Relaxed structures: Pd(111) on W2C(101) (ζ-Fe2N structure)

The metal film is strained to fit the substrate, and the learned potential PET-MAD placed it. DFT then relaxed the substrate's upper half and the film's two nearest planes, with the rest of the film rigid.

The substrate's slab alone (24 C and 48 W atoms), relaxed in r2SCAN+rVV10:
72
Lattice="-7.0126 0 0 0 -12.1288 0 0 0 29.172" pbc="T T F"
C -4.879 -8.351 5.5
C -4.879 -2.286 5.5
W -6.372 -9.861 5.741
C -1.377 -9.886 5.686
C -1.356 -6.831 5.712
W -6.372 -3.797 5.741
C -1.377 -3.821 5.686
C -1.356 -0.767 5.712
W -6.339 -6.83 5.763
W -6.339 -0.765 5.763
W -3.362 -9.738 6.168
W -3.344 -6.97 6.175
W -3.362 -3.673 6.168
W -3.344 -0.906 6.175
W -1.197 -11.386 7.227
W -1.201 -8.363 7.194
W -1.197 -5.322 7.227
W -1.201 -2.298 7.194
C -3.292 -11.38 7.456
C -3.292 -5.315 7.456
W -5.376 -11.367 7.699
W -5.376 -5.303 7.699
W -5.358 -8.379 7.8
W -5.358 -2.315 7.8
W -3.115 -9.867 8.934
W -3.112 -6.82 8.939
W -3.115 -3.803 8.934
W -3.112 -0.756 8.939
C -1.658 -8.361 9.223
C -5.175 -6.798 9.216
C -1.658 -2.296 9.223
C -5.175 -0.734 9.216
W -0.185 -9.842 9.523
W -0.227 -6.809 9.477
W -0.185 -3.777 9.523
W -0.227 -0.745 9.477
W -4.985 -11.404 10.721
W -5.045 -8.367 10.669
W -4.985 -5.34 10.721
W -5.045 -2.302 10.669
C -0.072 -11.377 10.94
C -0.072 -5.313 10.94
C -3.594 -9.851 11.042
C -3.594 -3.787 11.042
W -2.155 -11.378 11.243
W -2.155 -5.314 11.243
W -2.165 -8.327 11.261
W -2.165 -2.263 11.261
W -7.007 -9.857 12.439
W -7.007 -3.792 12.439
W -6.937 -6.757 12.475
W -6.937 -0.693 12.475
C -5.534 -8.333 12.693
C -1.998 -6.79 12.739
C -5.534 -2.268 12.693
C -1.998 -0.726 12.739
W -4.069 -6.784 12.958
W -4.069 -0.72 12.958
W -4.036 -9.777 13.104
W -4.036 -3.712 13.104
W -1.766 -8.517 13.938
W -1.766 -2.453 13.938
W -1.939 -11.264 14.107
W -1.939 -5.2 14.107
W -5.953 -11.422 14.482
C -3.921 -11.423 14.535
W -5.953 -5.357 14.482
C -3.921 -5.359 14.535
W -6.182 -8.341 14.582
W -6.182 -2.277 14.582
C -0.436 -9.96 14.834
C -0.436 -3.896 14.834

The strained film alone (56 Pd atoms), relaxed in r2SCAN+rVV10:
56
Lattice="-7.0126 0 0 0 -12.1288 0 0 0 29.172" pbc="T T F"
Pd -4.813 -11.264 16.835
Pd -2.309 -10.398 16.835
Pd -6.817 -9.532 16.835
Pd -4.313 -8.665 16.835
Pd -1.808 -7.799 16.835
Pd -6.316 -6.933 16.835
Pd -3.812 -6.066 16.835
Pd -1.307 -5.2 16.835
Pd -5.815 -4.334 16.835
Pd -3.311 -3.467 16.835
Pd -0.806 -2.601 16.835
Pd -5.314 -1.735 16.835
Pd -2.81 -0.868 16.835
Pd -0.305 -0.002 16.835
Pd -1.806 -11.854 19.17
Pd -6.314 -10.987 19.17
Pd -3.81 -10.121 19.17
Pd -1.305 -9.254 19.17
Pd -5.813 -8.388 19.17
Pd -3.309 -7.522 19.17
Pd -0.804 -6.655 19.17
Pd -5.312 -5.789 19.17
Pd -2.808 -4.923 19.17
Pd -0.303 -4.056 19.17
Pd -4.812 -3.19 19.17
Pd -2.307 -2.324 19.17
Pd -6.815 -1.457 19.17
Pd -4.311 -0.591 19.17
Pd -3.314 -11.584 21.502
Pd -0.809 -10.718 21.502
Pd -5.317 -9.852 21.502
Pd -2.813 -8.985 21.502
Pd -0.308 -8.119 21.502
Pd -4.816 -7.253 21.502
Pd -2.312 -6.386 21.502
Pd -6.82 -5.52 21.502
Pd -4.316 -4.654 21.502
Pd -1.811 -3.787 21.502
Pd -6.319 -2.921 21.502
Pd -3.815 -2.054 21.502
Pd -1.31 -1.188 21.502
Pd -5.818 -0.322 21.502
Pd -4.816 -11.295 23.749
Pd -2.312 -10.429 23.749
Pd -6.82 -9.563 23.749
Pd -4.315 -8.696 23.749
Pd -1.811 -7.83 23.749
Pd -6.319 -6.964 23.749
Pd -3.814 -6.097 23.749
Pd -1.31 -5.231 23.749
Pd -5.818 -4.365 23.749
Pd -3.314 -3.498 23.749
Pd -0.809 -2.632 23.749
Pd -5.317 -1.766 23.749
Pd -2.813 -0.899 23.749
Pd -0.308 -0.033 23.749
